Relaxed structures: Fm-3m AgCl(110) on C2/c NdNbO4(010)

4 cells of AgCl(110) on 3 of NdNbO4(010), with [1-10] along [102]; the film is strained by +2.2% and −3.7% in the plane and +1.2% along its normal. The learned potential PET-MAD placed the film on the substrate, for up to three pairs of terminations. DFT then relaxed up to 6 Å on each side of the interface, with the rest of the substrate held and the rest of the film rigid, and the same atoms of each slab alone.

The interface (48 Ag, 48 Cl, 24 Nb, 24 Nd and 96 O atoms), relaxed in r2SCAN+rVV10:
240
Lattice="5.5632 5.4473 0 -9.9071 5.4473 0 0 0 60.48" pbc="T T F"
O -5.082 4.4 7.481
O 0.075 4.4 7.481
O -6.996 6.513 7.48
O -1.84 6.513 7.48
O 3.317 6.513 7.48
O -4.675 9.848 7.481
Nd -3.667 2.729 8.356
Nd 1.49 2.729 8.356
Nd -3.26 8.176 8.356
Nb -6.042 5.454 8.616
Nb -0.885 5.454 8.616
Nb 4.272 5.454 8.616
O -0.051 1.259 9.419
O -7.274 4.194 9.417
O -2.117 4.194 9.417
O 3.04 4.194 9.417
O -4.801 6.707 9.419
O 0.356 6.706 9.419
O -4.625 4.132 10.212
O 0.532 4.132 10.212
O -7.451 6.767 10.212
O -2.295 6.767 10.212
O 2.862 6.767 10.212
O -4.218 9.579 10.212
Nb -8.618 5.45 10.987
Nb -3.461 5.45 10.987
Nb 1.696 5.45 10.987
Nd -1.085 2.727 11.32
Nd -5.835 8.175 11.32
Nd -0.678 8.175 11.32
O 0.121 0.816 12.17
O -7.455 4.633 12.172
O -2.298 4.633 12.172
O 2.859 4.633 12.172
O -4.629 6.263 12.17
O 0.528 6.263 12.17
O -2.479 1.895 13.234
O -4.849 3.552 13.234
O 0.307 3.552 13.234
O -7.229 7.342 13.234
O -2.073 7.342 13.234
O -4.443 9 13.234
Nd -6.04 5.447 14.114
Nd -0.883 5.447 14.114
Nd 4.274 5.447 14.114
Nb -3.664 2.724 14.39
Nb 1.492 2.724 14.39
Nb -3.258 8.171 14.39
O 0.352 1.416 15.207
O -2.524 4.031 15.207
O 2.633 4.031 15.207
O -4.398 6.863 15.207
O 0.758 6.863 15.207
O -2.117 9.479 15.207
O -2.226 1.416 15.94
O -5.102 4.031 15.94
O 0.055 4.031 15.94
O -6.977 6.863 15.94
O -1.82 6.863 15.94
O -4.696 9.479 15.94
Nb -1.086 2.724 16.757
Nb -5.836 8.171 16.757
Nb -0.68 8.171 16.757
Nd -8.618 5.447 17.033
Nd -3.461 5.447 17.033
Nd 1.696 5.447 17.033
O 0.099 1.895 17.913
O -2.271 3.552 17.913
O 2.886 3.552 17.913
O -4.651 7.342 17.913
O 0.506 7.342 17.913
O -1.865 9 17.913
O -4.854 4.619 18.877
O 0.302 4.619 18.877
O -7.225 6.276 18.877
O -2.068 6.276 18.877
O 3.089 6.276 18.877
O -4.448 10.066 18.877
Nd -3.664 2.724 19.757
Nd 1.492 2.724 19.757
Nd -3.258 8.171 19.757
Nb -6.04 5.447 20.033
Nb -0.883 5.447 20.033
Nb 4.274 5.447 20.033
O -0.149 1.308 20.85
O -7.18 4.14 20.85
O -2.023 4.14 20.85
O 3.134 4.14 20.85
O -4.899 6.755 20.85
O 0.258 6.755 20.85
O -4.602 4.14 21.583
O 0.555 4.14 21.583
O -7.477 6.755 21.583
O -2.321 6.755 21.583
O 2.836 6.755 21.583
O -4.195 9.587 21.583
Nb -8.618 5.447 22.4
Nb -3.461 5.447 22.4
Nb 1.696 5.447 22.4
Nd -1.086 2.724 22.676
Nd -5.836 8.171 22.676
Nd -0.68 8.171 22.676
O 0.104 0.829 23.556
O -7.433 4.619 23.556
O -2.276 4.619 23.556
O 2.881 4.619 23.556
O -4.646 6.276 23.556
O 0.511 6.276 23.556
O 0.318 3.568 24.53
O -7.236 7.345 24.525
O -2.077 7.327 24.536
O -4.441 8.998 24.537
O -2.484 1.892 24.558
O -4.851 3.535 24.554
Nd -6.035 5.439 25.392
Nd -0.877 5.445 25.427
Nd 4.26 5.445 25.404
Nb -3.672 2.711 25.726
Nb 1.487 2.721 25.69
Nb -3.251 8.169 25.693
O 0.284 1.427 26.443
O -2.066 9.475 26.447
O -2.49 4.028 26.487
O 2.714 3.985 26.52
O 0.724 6.85 26.526
O -4.474 6.887 26.495
O 0.193 4.004 27.247
O -7.122 6.871 27.202
O -4.561 9.453 27.245
O -2.32 1.416 27.302
O -5.006 3.987 27.277
O -1.959 6.895 27.264
Nb -5.847 8.157 27.928
Nb -1.043 2.707 28.023
Nb -0.703 8.155 28.055
Nd -8.609 5.446 28.276
Nd -3.498 5.42 28.338
Nd 1.72 5.42 28.414
O -0.029 1.695 29.119
O -5.03 7.037 29.142
O -1.701 9.214 29.13
O 3.234 3.743 29.193
O -2.009 3.799 29.154
O 0.186 7.032 29.216
Cl -4.745 4.421 30.862
Cl 3.263 6.192 30.946
Ag -5.009 9.479 30.952
Cl 0.59 4.069 31.067
Ag -0.822 6.195 31.204
Ag -6.097 6.634 31.184
Cl -2.944 7.593 31.342
Ag -2.452 3.201 31.356
Cl -8.551 5.705 31.781
Ag -6.82 3.792 32.691
Ag -0.184 2.23 32.812
Ag 2.086 5.104 33.102
Cl -6.118 8.381 33.123
Ag -4.09 6.316 33.257
Cl 0.549 7.332 33.285
Cl -2.128 4.5 33.464
Ag -7.834 6.713 34.544
Cl -1.615 1 34.751
Cl -5.686 5.174 34.92
Ag -4.454 9.857 34.936
Cl -2.714 8.007 35.024
Ag -3.6 3.082 35.127
Cl 0.968 3.645 35.079
Ag -0.757 5.899 35.114
Ag -0.491 2.426 36.981
Ag -6.835 3.787 36.981
Cl -2.272 4.468 36.981
Ag 2.291 5.149 36.981
Cl -8.616 5.83 36.981
Ag -4.053 6.511 36.981
Cl 0.51 7.192 36.981
Cl -5.835 8.554 36.981
Cl -1.881 1.064 38.95
Ag -3.663 3.107 38.95
Cl 0.9 3.787 38.95
Cl -5.444 5.149 38.95
Ag -0.881 5.83 38.95
Ag -7.225 7.192 38.95
Cl -2.662 7.873 38.95
Ag -4.444 9.916 38.95
Ag -0.491 2.426 40.918
Ag -6.835 3.787 40.918
Cl -2.272 4.468 40.918
Ag 2.291 5.149 40.918
Cl -8.616 5.83 40.918
Ag -4.053 6.511 40.918
Cl 0.51 7.192 40.918
Cl -5.835 8.554 40.918
Cl -1.881 1.064 42.887
Ag -3.663 3.107 42.887
Cl 0.9 3.787 42.887
Cl -5.444 5.149 42.887
Ag -0.881 5.83 42.887
Ag -7.225 7.192 42.887
Cl -2.662 7.873 42.887
Ag -4.444 9.916 42.887
Ag -0.491 2.426 44.855
Ag -6.835 3.787 44.855
Cl -2.272 4.468 44.855
Ag 2.291 5.149 44.855
Cl -8.616 5.83 44.855
Ag -4.053 6.511 44.855
Cl 0.51 7.192 44.855
Cl -5.835 8.554 44.855
Cl -1.881 1.064 46.824
Ag -3.663 3.107 46.824
Cl 0.9 3.787 46.824
Cl -5.444 5.149 46.824
Ag -0.881 5.83 46.824
Ag -7.225 7.192 46.824
Cl -2.662 7.873 46.824
Ag -4.444 9.916 46.824
Ag -0.5 2.423 48.745
Ag -6.845 3.785 48.745
Ag 2.281 5.147 48.745
Ag -4.063 6.509 48.745
Cl -2.266 4.476 48.835
Cl -8.61 5.838 48.835
Cl 0.516 7.2 48.835
Cl -5.829 8.561 48.835
Cl -1.878 1.051 50.706
Cl 0.904 3.775 50.706
Cl -5.441 5.136 50.706
Cl -2.659 7.86 50.706
Ag -3.645 3.102 50.943
Ag -0.864 5.825 50.943
Ag -7.208 7.187 50.943
Ag -4.426 9.911 50.943
Ag -0.485 2.406 52.532
Ag -6.829 3.767 52.532
Ag 2.297 5.129 52.532
Ag -4.048 6.491 52.532
Cl -2.257 4.465 52.86
Cl -8.601 5.826 52.86
Cl 0.525 7.188 52.86
Cl -5.82 8.55 52.86

The strained slab of Fm-3m AgCl(110) alone (48 Ag and 48 Cl atoms), relaxed in r2SCAN+rVV10:
96
Lattice="5.5632 5.4473 0 -9.9071 5.4473 0 0 0 35.84" pbc="T T F"
Cl -4.975 4.39 6.793
Cl -0.142 3.803 6.958
Cl 3.326 5.93 7.118
Cl -2.846 7.955 7.322
Ag -1.465 5.86 7.399
Ag -3.122 2.799 7.544
Ag -4.557 9.953 7.634
Ag -6.051 6.239 7.913
Ag 1.67 4.557 8.735
Ag -0.572 2.234 9.023
Ag -6.634 3.706 9.1
Cl -8.477 5.85 9.125
Cl -6.036 8.383 9.203
Cl 0.429 6.994 9.282
Ag -3.738 6.512 9.395
Cl -2.361 4.32 9.628
Cl -1.751 1.009 11.134
Ag -4.491 9.899 11.141
Cl 0.95 3.769 11.228
Cl -5.447 5.16 11.184
Ag -3.758 2.893 11.284
Ag -0.872 5.809 11.317
Ag -7.275 7.142 11.325
Cl -2.67 8.023 11.265
Ag -0.484 2.405 13.22
Ag -6.828 3.767 13.22
Cl -2.265 4.448 13.22
Ag 2.298 5.129 13.22
Cl -8.609 5.81 13.22
Ag -4.046 6.491 13.22
Cl 0.517 7.171 13.22
Cl -5.828 8.533 13.22
Cl -1.874 1.043 15.188
Ag -3.656 3.086 15.188
Cl 0.907 3.767 15.188
Cl -5.437 5.129 15.188
Ag -0.874 5.81 15.188
Ag -7.218 7.171 15.188
Cl -2.655 7.852 15.188
Ag -4.437 9.895 15.188
Ag -0.484 2.405 17.157
Ag -6.828 3.767 17.157
Cl -2.265 4.448 17.157
Ag 2.298 5.129 17.157
Cl -8.609 5.81 17.157
Ag -4.046 6.491 17.157
Cl 0.517 7.171 17.157
Cl -5.828 8.533 17.157
Cl -1.874 1.043 19.125
Ag -3.656 3.086 19.125
Cl 0.907 3.767 19.125
Cl -5.437 5.129 19.125
Ag -0.874 5.81 19.125
Ag -7.218 7.171 19.125
Cl -2.655 7.852 19.125
Ag -4.437 9.895 19.125
Ag -0.484 2.405 21.094
Ag -6.828 3.767 21.094
Cl -2.265 4.448 21.094
Ag 2.298 5.129 21.094
Cl -8.609 5.81 21.094
Ag -4.046 6.491 21.094
Cl 0.517 7.171 21.094
Cl -5.828 8.533 21.094
Cl -1.874 1.043 23.062
Ag -3.656 3.086 23.062
Cl 0.907 3.767 23.062
Cl -5.437 5.129 23.062
Ag -0.874 5.81 23.062
Ag -7.218 7.171 23.062
Cl -2.655 7.852 23.062
Ag -4.437 9.895 23.062
Ag -0.493 2.403 24.983
Ag -6.838 3.764 24.983
Ag 2.288 5.126 24.983
Ag -4.056 6.488 24.983
Cl -2.259 4.455 25.073
Cl -8.603 5.817 25.073
Cl 0.523 7.179 25.073
Cl -5.822 8.541 25.073
Cl -1.871 1.031 26.944
Cl 0.911 3.754 26.944
Cl -5.434 5.116 26.944
Cl -2.652 7.84 26.944
Ag -3.638 3.081 27.182
Ag -0.857 5.805 27.182
Ag -7.201 7.167 27.182
Ag -4.419 9.89 27.182
Ag -0.478 2.385 28.771
Ag 2.304 5.109 28.771
Ag -4.041 6.471 28.771
Ag -1.259 9.194 28.771
Cl -2.25 4.444 29.099
Cl -8.594 5.806 29.099
Cl 0.532 7.168 29.099
Cl -5.813 8.529 29.099
